Relaxed surfaces of ZrNi3P3 (I4/mmm)

Miller indices refer to the conventional cell with roughly a = 3.7 Å, c = 27.4 Å. A slab's termination, or an adsorbate's site, needn't be the most stable one. Unless it was free, the lattice is the bulk crystal's, which may come from another functional.

A (107) slab (24 Ni, 24 P and 8 Zr atoms), relaxed in r2SCAN:
56
Lattice="3.6811 0 0 -1.8406 19.0896 0 0 0 26.2489" pbc="T T F"
Ni 1.841 18.911 7.918
P 1.841 16.656 8.117
P 1.841 0.788 8.309
Ni 0 11.84 8.747
P 0 9.571 8.828
P 1.841 12.816 8.842
Zr 0 14.779 8.885
Ni 0 17.661 8.918
Ni 1.841 4.73 9.407
P 0 5.721 9.511
P 1.841 2.493 9.635
Zr 1.841 7.682 9.611
Ni 1.841 10.564 9.709
Ni 0 3.482 10.402
Ni 1.841 16.504 10.371
P 1.841 14.297 10.865
Ni 0 9.382 11.124
P 0 17.418 11.116
Zr 0 12.293 11.466
P 0 7.158 11.59
Ni 0 15.265 11.709
Ni 1.841 2.207 11.826
P 1.841 10.312 11.92
Zr 1.841 5.163 12.163
P 1.841 0.056 12.363
Ni 1.841 8.141 12.431
P 0 3.156 12.613
Ni 1.841 14.049 13.096
Ni 0 0.983 13.153
P 1.841 11.876 13.636
Ni 0 6.892 13.818
P 0 14.976 13.886
Zr 0 9.869 14.086
P 0 4.72 14.329
Ni 0 12.826 14.422
Ni 0 18.857 14.54
P 1.841 7.875 14.659
Zr 1.841 2.739 14.783
Ni 1.841 5.651 15.125
P 0 16.704 15.133
P 0 0.736 15.384
Ni 1.841 11.551 15.846
Ni 1.841 17.618 15.878
Ni 0 4.468 16.54
Zr 0 7.35 16.638
P 0 12.54 16.614
P 1.841 9.312 16.738
Ni 0 10.302 16.842
Ni 0 16.461 17.33
Zr 1.841 0.253 17.364
P 0 2.216 17.407
P 1.841 5.462 17.42
Ni 1.841 3.193 17.502
P 0 14.245 17.939
P 1.841 17.466 18.132
Ni 1.841 15.211 18.331

A (001) slab (6 Ni, 6 P and 2 Zr atoms), relaxed in r2SCAN:
14
Lattice="3.6811 0 0 0 3.6811 0 0 0 26.9643" pbc="T T F"
P 0 0 7.478
Ni 1.841 0 8.703
Ni 0 1.841 8.703
P 1.841 1.841 9.913
Zr 0 0 11.063
P 1.841 1.841 12.227
Ni 1.841 0 13.482
Ni 0 1.841 13.482
P 0 0 14.738
Zr 1.841 1.841 15.901
P 0 0 17.051
Ni 1.841 0 18.262
Ni 0 1.841 18.262
P 1.841 1.841 19.486

A (109) slab (30 Ni, 30 P and 10 Zr atoms), relaxed in r2SCAN:
70
Lattice="3.6811 0 0 -1.8406 21.7444 0 0 0 25.8087" pbc="T T F"
P 0 0.863 7.564
Ni 0 3.043 7.774
P 1.841 7.873 7.773
P 1.841 4.032 7.924
Ni 1.841 10.121 7.943
P 0 14.953 7.878
Ni 0 17.215 7.929
P 0 11.073 8.155
Zr 0 5.922 8.298
Zr 1.841 13.009 8.421
P 1.841 18.12 8.435
Ni 1.841 1.627 8.523
Ni 0 8.739 8.762
Ni 1.841 15.859 8.783
Ni 0 0.145 9.649
Ni 1.841 7.394 10.043
P 1.841 19.658 9.96
Ni 0 14.527 10.1
P 1.841 5.109 10.178
P 0 12.285 10.332
Zr 0 3.026 10.492
P 1.841 0.952 10.626
Zr 1.841 10.238 10.691
P 0 8.197 10.925
P 1.841 15.344 10.937
Ni 0 20.506 10.883
Ni 0 5.974 11.158
Ni 1.841 13.136 11.283
Ni 1.841 19.096 12.126
Ni 1.841 4.56 12.347
P 1.841 16.892 12.394
P 1.841 2.34 12.509
Ni 0 11.773 12.519
Zr 0 0.261 12.73
P 0 9.56 12.777
P 0 19.907 13.032
Zr 1.841 7.462 13.078
P 0 5.383 13.3
Ni 0 17.695 13.29
P 1.841 12.576 13.415
Ni 0 3.162 13.462
Ni 1.841 10.371 13.683
Ni 1.841 16.331 14.526
Ni 1.841 1.749 14.651
Ni 0 8.961 14.926
P 1.841 14.123 14.871
P 0 21.27 14.884
Zr 1.841 19.229 15.117
P 0 6.771 15.183
Zr 1.841 4.697 15.317
P 0 17.183 15.477
P 0 2.614 15.631
Ni 0 14.94 15.709
Ni 0 0.328 15.766
P 1.841 9.81 15.848
Ni 1.841 7.577 16.16
Ni 1.841 13.608 17.026
Ni 0 20.729 17.047
Ni 0 6.096 17.286
P 1.841 11.347 17.374
Zr 1.841 16.459 17.387
Zr 1.841 1.8 17.511
P 0 18.394 17.653
P 0 3.69 17.885
Ni 0 12.252 17.88
P 0 14.514 17.931
Ni 1.841 19.346 17.866
Ni 1.841 4.68 18.035
P 1.841 21.594 18.036
P 1.841 6.86 18.244

A (105) slab (24 Ni, 24 P and 8 Zr atoms), relaxed in r2SCAN:
56
Lattice="3.6811 0 0 -1.8406 16.8258 0 0 0 27.1623" pbc="T T F"
P 0 16.574 7.571
Ni 0 6.721 8.072
Ni 0 0.691 8.296
P 1.841 7.739 8.31
P 0 4.527 8.642
Zr 1.841 14.767 8.589
P 0 12.799 8.705
Ni 1.841 11.814 8.834
Ni 1.841 5.647 9.264
P 1.841 9.621 9.371
Zr 1.841 2.797 9.713
Ni 0 16.666 9.854
Ni 0 10.71 9.984
P 0 0.905 10.452
P 0 14.548 10.634
Ni 0 4.786 10.886
Ni 1.841 15.697 11.343
P 1.841 5.82 11.475
Zr 1.841 12.684 11.47
Ni 1.841 9.719 11.585
P 0 2.765 11.794
P 0 10.75 12.221
Ni 1.841 3.82 12.458
P 1.841 7.691 12.494
Zr 1.841 0.84 12.694
Ni 0 14.708 12.885
Ni 0 8.737 13.156
P 0 12.589 13.6
P 1.841 15.741 13.562
Ni 0 2.767 14.007
Ni 1.841 13.622 14.277
Zr 1.841 10.664 14.468
P 1.841 3.813 14.668
Ni 1.841 7.684 14.704
P 0 0.754 14.942
P 0 8.739 15.368
Ni 1.841 1.785 15.577
P 1.841 5.684 15.688
Zr 0 15.646 15.692
Ni 0 12.633 15.819
Ni 0 6.718 16.276
P 1.841 13.782 16.528
P 0 10.599 16.711
Ni 0 0.794 17.178
Ni 1.841 11.664 17.308
Zr 1.841 8.708 17.449
P 1.841 1.883 17.791
Ni 1.841 5.857 17.898
Ni 0 16.516 18.328
P 0 6.977 18.521
P 1.841 15.531 18.457
Zr 0 13.563 18.574
P 1.841 3.765 18.853
Ni 0 10.813 18.866
Ni 0 4.783 19.09
P 1.841 11.756 19.591

A (107) slab (18 Ni, 18 P and 6 Zr atoms), relaxed in RPBE:
42
Lattice="3.731 0 0 -1.8655 19.374 0 0 0 23.6499" pbc="T T F"
Ni 1.865 19.188 7.872
P 1.865 0.818 8.237
P 1.865 16.927 8.261
Ni 0 12.089 8.728
P 0 9.769 8.83
P 1.865 13.086 8.849
Zr 0 15.033 9.044
Ni 0 17.973 9.006
Ni 1.865 4.904 9.37
P 1.865 2.61 9.497
P 0 5.929 9.505
Zr 1.865 7.882 9.655
Ni 1.865 10.766 9.675
Ni 0 3.568 10.303
Ni 1.865 16.75 10.546
P 1.865 14.513 11.057
Ni 0 9.586 11.163
P 0 17.707 11.25
Zr 0 12.539 11.484
Ni 1.865 2.358 11.723
P 0 7.301 11.677
Ni 0 15.529 11.927
P 1.865 10.586 11.973
Zr 1.865 5.347 12.165
P 1.865 0.179 12.4
Ni 1.865 8.301 12.487
P 0 3.374 12.593
Ni 0 1.137 13.104
Ni 1.865 14.319 13.347
Ni 0 7.121 13.975
Zr 0 10.005 13.995
P 1.865 11.958 14.145
P 0 15.277 14.152
Ni 0 12.983 14.28
Zr 1.865 2.854 14.606
Ni 0 19.287 14.644
P 0 4.801 14.801
P 1.865 8.117 14.82
Ni 1.865 5.798 14.922
P 0 0.96 15.388
P 0 17.069 15.413
Ni 1.865 18.073 15.778

A (107) slab with H added as an adsorbate (1 H, 36 Ni, 36 P and 12 Zr atoms), relaxed in RPBE with the first 52 atoms held:
85
Lattice="7.4619 0 0 -1.8655 19.374 0 0 0 23.6499" pbc="T T F"
Ni 1.865 19.188 6.622
Ni 5.596 19.188 6.622
P 1.865 0.818 6.987
P 5.596 0.818 6.987
P 1.865 16.927 7.011
P 5.596 16.927 7.011
Ni 0 12.089 7.478
Ni 3.731 12.089 7.478
P 0 9.769 7.58
P 3.731 9.769 7.58
P 1.865 13.086 7.599
P 5.596 13.086 7.599
Zr 0 15.033 7.794
Zr 3.731 15.033 7.794
Ni 0 17.973 7.756
Ni 3.731 17.973 7.756
Ni 1.865 4.904 8.12
Ni 5.596 4.904 8.12
P 1.865 2.61 8.247
P 5.596 2.61 8.247
P 0 5.929 8.255
P 3.731 5.929 8.255
Zr 1.865 7.882 8.405
Zr 5.596 7.882 8.405
Ni 1.865 10.766 8.425
Ni 5.596 10.766 8.425
Ni 0 3.568 9.053
Ni 3.731 3.568 9.053
Ni 1.865 16.75 9.296
Ni 5.596 16.75 9.296
P 1.865 14.513 9.807
P 5.596 14.513 9.807
Ni 0 9.586 9.913
Ni 3.731 9.586 9.913
P 0 17.707 10
P 3.731 17.707 10
Zr 0 12.539 10.234
Zr 3.731 12.539 10.234
P 0 7.301 10.427
P 3.731 7.301 10.427
Ni 1.865 2.358 10.473
Ni 5.596 2.358 10.473
P 1.865 10.586 10.723
P 5.596 10.586 10.723
Ni 0 15.529 10.677
Ni 3.731 15.529 10.677
Zr 1.865 5.347 10.915
Zr 5.596 5.347 10.915
P 1.865 0.179 11.15
P 5.596 0.179 11.15
Ni 1.865 8.301 11.237
Ni 5.596 8.301 11.237
P -0.001 3.364 11.338
P 3.73 3.386 11.345
Ni -0.002 1.139 11.871
Ni 3.732 1.136 11.861
Ni 1.885 14.304 12.106
Ni 5.61 14.315 12.097
Ni 0 7.118 12.723
Ni 3.73 7.126 12.725
Zr -0.001 9.998 12.745
Zr 3.739 9.997 12.746
P 1.879 11.948 12.859
P 0.026 15.234 12.9
P 3.745 15.263 12.908
P 5.607 11.939 12.951
Ni 0.01 12.957 13.032
Ni 3.75 12.963 13.028
Zr 1.891 2.871 13.357
Zr 5.561 2.87 13.362
P -0.002 4.803 13.385
Ni -0.011 19.332 13.398
Ni 3.712 19.313 13.393
P 1.865 8.119 13.57
P 5.598 8.115 13.569
Ni 1.864 5.803 13.679
Ni 5.594 5.8 13.676
P 3.728 4.816 13.763
P -0.07 17.121 14.07
P 3.776 17.102 14.077
P -0.015 1.008 14.164
P 3.723 0.977 14.16
Ni 1.871 18.027 14.472
Ni 5.579 18.133 14.533
H 1.017 16.84 15.21

A (107) slab with H added as an adsorbate (1 H, 36 Ni, 36 P and 12 Zr atoms), relaxed in RPBE with the first 52 atoms held:
85
Lattice="7.4619 0 0 -1.8655 19.374 0 0 0 23.6499" pbc="T T F"
Ni 1.865 19.188 6.622
Ni 5.596 19.188 6.622
P 1.865 0.818 6.987
P 5.596 0.818 6.987
P 1.865 16.927 7.011
P 5.596 16.927 7.011
Ni 0 12.089 7.478
Ni 3.731 12.089 7.478
P 0 9.769 7.58
P 3.731 9.769 7.58
P 1.865 13.086 7.599
P 5.596 13.086 7.599
Zr 0 15.033 7.794
Zr 3.731 15.033 7.794
Ni 0 17.973 7.756
Ni 3.731 17.973 7.756
Ni 1.865 4.904 8.12
Ni 5.596 4.904 8.12
P 1.865 2.61 8.247
P 5.596 2.61 8.247
P 0 5.929 8.255
P 3.731 5.929 8.255
Zr 1.865 7.882 8.405
Zr 5.596 7.882 8.405
Ni 1.865 10.766 8.425
Ni 5.596 10.766 8.425
Ni 0 3.568 9.053
Ni 3.731 3.568 9.053
Ni 1.865 16.75 9.296
Ni 5.596 16.75 9.296
P 1.865 14.513 9.807
P 5.596 14.513 9.807
Ni 0 9.586 9.913
Ni 3.731 9.586 9.913
P 0 17.707 10
P 3.731 17.707 10
Zr 0 12.539 10.234
Zr 3.731 12.539 10.234
P 0 7.301 10.427
P 3.731 7.301 10.427
Ni 1.865 2.358 10.473
Ni 5.596 2.358 10.473
P 1.865 10.586 10.723
P 5.596 10.586 10.723
Ni 0 15.529 10.677
Ni 3.731 15.529 10.677
Zr 1.865 5.347 10.915
Zr 5.596 5.347 10.915
P 1.865 0.179 11.15
P 5.596 0.179 11.15
Ni 1.865 8.301 11.237
Ni 5.596 8.301 11.237
P 0 3.383 11.346
P 3.731 3.381 11.346
Ni -0.003 1.139 11.874
Ni 3.734 1.139 11.876
Ni 1.876 14.313 12.096
Ni 5.589 14.316 12.092
Ni 0 7.134 12.725
Ni 3.731 7.136 12.726
Zr -0.002 10.012 12.743
Zr 3.733 10.012 12.744
P 1.871 11.955 12.877
P 5.595 11.953 12.916
P 0.002 15.224 12.891
P 3.732 15.304 12.898
Ni 0.001 12.973 13.02
Ni 3.734 12.985 13.023
Ni 1.865 0.079 13.374
Zr 1.863 2.898 13.357
Zr 5.599 2.893 13.362
Ni 3.731 19.324 13.377
P 0.002 4.829 13.583
P 3.73 4.827 13.555
P 1.866 8.133 13.572
P 5.597 8.13 13.571
Ni 1.866 5.825 13.68
Ni 5.596 5.819 13.675
P 3.732 17.137 14.143
P -0.027 0.994 14.17
P 3.757 0.994 14.17
Ni 1.803 18.088 14.378
Ni 5.659 18.09 14.381
P -0.001 16.853 14.453
H 0 15.979 15.593

A (107) slab (36 Ni, 36 P and 12 Zr atoms), relaxed in RPBE with the first 52 atoms held:
84
Lattice="7.4619 0 0 -1.8655 19.374 0 0 0 23.6499" pbc="T T F"
Ni 1.865 19.188 6.622
Ni 5.596 19.188 6.622
P 1.865 0.818 6.987
P 5.596 0.818 6.987
P 1.865 16.927 7.011
P 5.596 16.927 7.011
Ni 0 12.089 7.478
Ni 3.731 12.089 7.478
P 0 9.769 7.58
P 3.731 9.769 7.58
P 1.865 13.086 7.599
P 5.596 13.086 7.599
Zr 0 15.033 7.794
Zr 3.731 15.033 7.794
Ni 0 17.973 7.756
Ni 3.731 17.973 7.756
Ni 1.865 4.904 8.12
Ni 5.596 4.904 8.12
P 1.865 2.61 8.247
P 5.596 2.61 8.247
P 0 5.929 8.255
P 3.731 5.929 8.255
Zr 1.865 7.882 8.405
Zr 5.596 7.882 8.405
Ni 1.865 10.766 8.425
Ni 5.596 10.766 8.425
Ni 0 3.568 9.053
Ni 3.731 3.568 9.053
Ni 1.865 16.75 9.296
Ni 5.596 16.75 9.296
P 1.865 14.513 9.807
P 5.596 14.513 9.807
Ni 0 9.586 9.913
Ni 3.731 9.586 9.913
P 0 17.707 10
P 3.731 17.707 10
Zr 0 12.539 10.234
Zr 3.731 12.539 10.234
P 0 7.301 10.427
P 3.731 7.301 10.427
Ni 1.865 2.358 10.473
Ni 5.596 2.358 10.473
P 1.865 10.586 10.723
P 5.596 10.586 10.723
Ni 0 15.529 10.677
Ni 3.731 15.529 10.677
Zr 1.865 5.347 10.915
Zr 5.596 5.347 10.915
P 1.865 0.179 11.15
P 5.596 0.179 11.15
Ni 1.865 8.301 11.237
Ni 5.596 8.301 11.237
P 0 3.374 11.343
P 3.731 3.372 11.342
Ni 0 1.135 11.854
Ni 3.731 1.135 11.855
Ni 1.866 14.316 12.099
Ni 5.596 14.317 12.097
Ni 0 7.121 12.724
Ni 3.731 7.121 12.724
Zr -0.002 10.004 12.746
Zr 3.732 10.004 12.746
P 1.865 11.958 12.884
P 5.596 11.956 12.911
P 0 15.275 12.902
P 3.731 15.275 12.902
Ni -0.001 12.981 13.031
Ni 3.732 12.981 13.032
Zr 1.864 2.855 13.355
Zr 5.598 2.853 13.355
Ni 0 19.287 13.393
Ni 3.731 19.288 13.393
P 3.731 4.801 13.538
P 0 4.801 13.561
P 1.866 8.119 13.569
P 5.597 8.118 13.569
Ni 1.865 5.798 13.672
Ni 5.596 5.798 13.671
P 0.001 0.958 14.136
P 3.73 0.959 14.137
P 0 17.069 14.164
P 3.731 17.068 14.163
Ni 1.867 18.072 14.526
Ni 5.595 18.072 14.525

A (109) slab (18 Ni, 18 P and 6 Zr atoms), relaxed in RPBE with the first 14 atoms held:
42
Lattice="3.731 0 0 -1.8655 22.0616 0 0 0 21.1389" pbc="T T F"
Ni 0 0.09 9.92
Ni 1.865 7.482 9.964
Ni 0 14.873 10.008
P 1.865 5.23 10.199
P 1.865 19.919 10.177
P 0 12.644 10.269
Zr 0 3.065 10.535
Zr 1.865 10.478 10.604
P 1.865 0.9 10.87
P 0 8.313 10.94
P 1.865 15.686 10.962
Ni 0 20.732 11.131
Ni 0 6.062 11.175
Ni 1.865 13.453 11.218
P 1.865 8.012 7.7
P 0 0.811 7.758
P 0 15.273 7.771
Ni 0 3.05 7.851
Ni 1.865 10.315 7.87
Ni 0 17.581 7.923
P 1.865 4.089 8.03
P 0 11.329 8.006
Zr 0 6.017 8.283
Zr 1.865 13.265 8.314
P 1.865 18.479 8.503
Ni 1.865 1.592 8.674
Ni 0 8.888 8.709
Ni 1.865 16.171 8.737
Ni 1.865 4.656 12.43
Ni 1.865 19.434 12.402
Ni 0 11.952 12.464
P 1.865 17.127 12.636
Zr 0 0.279 12.825
Zr 1.865 7.527 12.856
P 1.865 2.215 13.132
P 0 9.454 13.109
Ni 0 18.025 13.216
Ni 0 3.228 13.269
Ni 1.865 10.494 13.287
P 0 5.532 13.439
P 1.865 12.733 13.381
P 0 20.333 13.368

A (109) slab (18 Ni, 18 P and 6 Zr atoms), relaxed in RPBE with the first 22 atoms held:
42
Lattice="3.731 0 0 -1.8655 22.0616 0 0 0 21.1389" pbc="T T F"
P 1.865 8.012 6.45
P 0 0.811 6.508
P 0 15.273 6.521
Ni 0 3.05 6.601
Ni 1.865 10.315 6.62
Ni 0 17.581 6.673
P 1.865 4.089 6.78
P 0 11.329 6.756
Zr 0 6.017 7.033
Zr 1.865 13.265 7.064
P 1.865 18.479 7.253
Ni 1.865 1.592 7.424
Ni 0 8.888 7.459
Ni 1.865 16.171 7.487
Ni 0 0.09 8.67
Ni 1.865 7.482 8.714
Ni 0 14.873 8.758
P 1.865 5.23 8.949
P 1.865 19.919 8.927
P 0 12.644 9.019
Zr 0 3.065 9.285
Zr 1.865 10.478 9.354
P 1.865 1.046 9.619
P 0 8.412 9.649
P 1.865 15.707 9.73
Ni 0 20.781 9.827
Ni 0 6.041 9.866
Ni 1.865 13.459 10.072
Ni 1.865 19.48 11.137
Ni 1.865 4.68 11.184
Ni 0 11.966 11.231
P 1.865 17.169 11.38
Zr 0 0.333 11.549
Zr 1.865 7.555 11.56
P 1.865 2.26 11.931
P 0 9.473 11.863
Ni 0 3.27 12.043
Ni 0 18.072 11.953
Ni 1.865 10.507 12.053
P 0 20.387 12.08
P 0 5.577 12.16
P 1.865 12.733 12.189

A (109) slab with H added as an adsorbate (1 H, 36 Ni, 36 P and 12 Zr atoms), relaxed in RPBE with the first 44 atoms held:
85
Lattice="7.4619 0 0 -1.8655 22.0616 0 0 0 21.1389" pbc="T T F"
P 1.865 8.012 6.45
P 5.596 8.012 6.45
P 0 0.811 6.508
P 3.731 0.811 6.508
P 0 15.273 6.521
P 3.731 15.273 6.521
Ni 0 3.05 6.601
Ni 3.731 3.05 6.601
Ni 1.865 10.315 6.62
Ni 5.596 10.315 6.62
Ni 0 17.581 6.673
Ni 3.731 17.581 6.673
P 1.865 4.089 6.78
P 5.596 4.089 6.78
P 0 11.329 6.756
P 3.731 11.329 6.756
Zr 0 6.017 7.033
Zr 3.731 6.017 7.033
Zr 1.865 13.265 7.064
Zr 5.596 13.265 7.064
P 1.865 18.479 7.253
P 5.596 18.479 7.253
Ni 1.865 1.592 7.424
Ni 5.596 1.592 7.424
Ni 0 8.888 7.459
Ni 3.731 8.888 7.459
Ni 1.865 16.171 7.487
Ni 5.596 16.171 7.487
Ni 0 0.09 8.67
Ni 3.731 0.09 8.67
Ni 1.865 7.482 8.714
Ni 5.596 7.482 8.714
Ni 0 14.873 8.758
Ni 3.731 14.873 8.758
P 1.865 5.23 8.949
P 5.596 5.23 8.949
P 1.865 19.919 8.927
P 5.596 19.919 8.927
P 0 12.644 9.019
P 3.731 12.644 9.019
Zr 0 3.065 9.285
Zr 3.731 3.065 9.285
Zr 1.865 10.478 9.354
Zr 5.596 10.478 9.354
P 5.596 1.023 9.608
P 1.865 1.055 9.623
P -0.002 8.406 9.647
P 3.733 8.406 9.647
P 1.866 15.708 9.728
P 5.596 15.708 9.728
Ni 0 20.773 9.82
Ni 3.731 20.783 9.831
Ni -0.005 6.044 9.868
Ni 3.736 6.044 9.868
Ni 1.866 13.458 10.04
Ni 5.596 13.463 10.063
Ni 1.871 19.481 11.135
Ni 5.591 19.481 11.136
Ni 5.596 4.643 11.183
Ni 1.866 4.73 11.178
Ni -0.002 11.938 11.229
Ni 3.733 11.937 11.229
P 1.87 17.174 11.382
P 5.592 17.174 11.386
Zr 0.037 0.343 11.554
Zr 3.694 0.342 11.554
Zr 1.865 7.574 11.555
Zr 5.597 7.55 11.563
P 5.596 2.307 11.695
P 0.003 9.483 11.86
P 3.728 9.484 11.855
Ni 0 18.069 11.943
Ni 0.041 3.259 12.044
Ni 3.69 3.259 12.044
Ni 5.597 10.494 12.042
Ni 3.731 18.079 11.964
Ni 1.865 10.509 12.117
P 1.865 12.738 12.134
P 0 20.378 12.069
P 3.731 20.399 12.088
P -0.01 5.574 12.16
P 3.741 5.574 12.16
P 5.596 12.727 12.175
P 1.866 2.192 12.266
H 1.866 13.6 13.272

A (109) slab with H added as an adsorbate (1 H, 36 Ni, 36 P and 12 Zr atoms), relaxed in RPBE with the first 44 atoms held:
85
Lattice="7.4619 0 0 -1.8655 22.0616 0 0 0 21.1389" pbc="T T F"
P 1.865 8.012 6.45
P 5.596 8.012 6.45
P 0 0.811 6.508
P 3.731 0.811 6.508
P 0 15.273 6.521
P 3.731 15.273 6.521
Ni 0 3.05 6.601
Ni 3.731 3.05 6.601
Ni 1.865 10.315 6.62
Ni 5.596 10.315 6.62
Ni 0 17.581 6.673
Ni 3.731 17.581 6.673
P 1.865 4.089 6.78
P 5.596 4.089 6.78
P 0 11.329 6.756
P 3.731 11.329 6.756
Zr 0 6.017 7.033
Zr 3.731 6.017 7.033
Zr 1.865 13.265 7.064
Zr 5.596 13.265 7.064
P 1.865 18.479 7.253
P 5.596 18.479 7.253
Ni 1.865 1.592 7.424
Ni 5.596 1.592 7.424
Ni 0 8.888 7.459
Ni 3.731 8.888 7.459
Ni 1.865 16.171 7.487
Ni 5.596 16.171 7.487
Ni 0 0.09 8.67
Ni 3.731 0.09 8.67
Ni 1.865 7.482 8.714
Ni 5.596 7.482 8.714
Ni 0 14.873 8.758
Ni 3.731 14.873 8.758
P 1.865 5.23 8.949
P 5.596 5.23 8.949
P 1.865 19.919 8.927
P 5.596 19.919 8.927
P 0 12.644 9.019
P 3.731 12.644 9.019
Zr 0 3.065 9.285
Zr 3.731 3.065 9.285
Zr 1.865 10.478 9.354
Zr 5.596 10.478 9.354
P 1.864 1.027 9.608
P 5.595 1.06 9.623
P 0.001 8.41 9.65
P 3.731 8.414 9.653
P 1.872 15.666 9.718
P 5.6 15.698 9.726
Ni -0.004 20.783 9.836
Ni 3.731 20.778 9.826
Ni 0.004 6.04 9.865
Ni 3.727 6.043 9.865
Ni 1.865 13.429 10.07
Ni 5.598 13.447 10.075
Ni 1.854 19.504 11.146
Ni 5.577 19.486 11.136
Ni 1.864 4.648 11.186
Ni 5.595 4.718 11.174
Ni 0.002 11.954 11.239
Ni 3.734 11.969 11.235
P 1.785 17.219 11.321
P 5.642 17.197 11.333
Zr 3.762 0.342 11.552
Zr 7.417 0.342 11.557
Zr 1.864 7.549 11.564
Zr 5.599 7.552 11.561
P 1.861 2.306 11.698
P 0.003 9.475 11.851
P 3.733 9.457 11.881
Ni 3.733 18.024 11.885
Ni -0.04 3.26 12.046
Ni 3.765 3.259 12.044
Ni -0.02 18.123 11.993
Ni 1.874 10.499 12.054
Ni 5.593 10.499 12.054
P -0.015 20.42 12.103
P 3.723 20.387 12.09
P 0.005 5.571 12.16
P 3.723 5.569 12.158
P 1.866 12.724 12.197
P 5.6 12.725 12.194
P 5.593 2.2 12.255
H 2.911 16.676 12.314

A (109) slab (36 Ni, 36 P and 12 Zr atoms), relaxed in RPBE with the first 44 atoms held:
84
Lattice="7.4619 0 0 -1.8655 22.0616 0 0 0 21.1389" pbc="T T F"
P 1.865 8.012 6.45
P 5.596 8.012 6.45
P 0 0.811 6.508
P 3.731 0.811 6.508
P 0 15.273 6.521
P 3.731 15.273 6.521
Ni 0 3.05 6.601
Ni 3.731 3.05 6.601
Ni 1.865 10.315 6.62
Ni 5.596 10.315 6.62
Ni 0 17.581 6.673
Ni 3.731 17.581 6.673
P 1.865 4.089 6.78
P 5.596 4.089 6.78
P 0 11.329 6.756
P 3.731 11.329 6.756
Zr 0 6.017 7.033
Zr 3.731 6.017 7.033
Zr 1.865 13.265 7.064
Zr 5.596 13.265 7.064
P 1.865 18.479 7.253
P 5.596 18.479 7.253
Ni 1.865 1.592 7.424
Ni 5.596 1.592 7.424
Ni 0 8.888 7.459
Ni 3.731 8.888 7.459
Ni 1.865 16.171 7.487
Ni 5.596 16.171 7.487
Ni 0 0.09 8.67
Ni 3.731 0.09 8.67
Ni 1.865 7.482 8.714
Ni 5.596 7.482 8.714
Ni 0 14.873 8.758
Ni 3.731 14.873 8.758
P 1.865 5.23 8.949
P 5.596 5.23 8.949
P 1.865 19.919 8.927
P 5.596 19.919 8.927
P 0 12.644 9.019
P 3.731 12.644 9.019
Zr 0 3.065 9.285
Zr 3.731 3.065 9.285
Zr 1.865 10.478 9.354
Zr 5.596 10.478 9.354
P 5.596 1.025 9.609
P 1.866 1.056 9.625
P 0 8.411 9.651
P 3.731 8.414 9.653
P 1.866 15.705 9.728
P 5.596 15.706 9.728
Ni 0 20.773 9.82
Ni 3.731 20.782 9.831
Ni -0.004 6.043 9.866
Ni 3.735 6.043 9.866
Ni 1.865 13.457 10.075
Ni 5.597 13.457 10.072
Ni 1.871 19.478 11.134
Ni 5.591 19.478 11.134
Ni 5.596 4.644 11.184
Ni 1.865 4.718 11.176
Ni 0 11.963 11.233
Ni 3.731 11.97 11.232
P 1.87 17.168 11.383
P 5.592 17.169 11.382
Zr 0.036 0.339 11.554
Zr 3.695 0.338 11.554
Zr 1.865 7.555 11.562
Zr 5.597 7.55 11.565
P 5.597 2.301 11.703
P 0 9.472 11.858
P 3.731 9.464 11.874
Ni 0 18.066 11.943
Ni 0.037 3.256 12.045
Ni 3.694 3.255 12.044
Ni 3.731 18.075 11.964
Ni 1.868 10.504 12.053
Ni 5.594 10.503 12.051
P 0 20.375 12.069
P 3.731 20.394 12.086
P -0.008 5.568 12.159
P 3.739 5.568 12.158
P 1.865 12.731 12.192
P 5.597 12.731 12.189
P 1.865 2.194 12.252
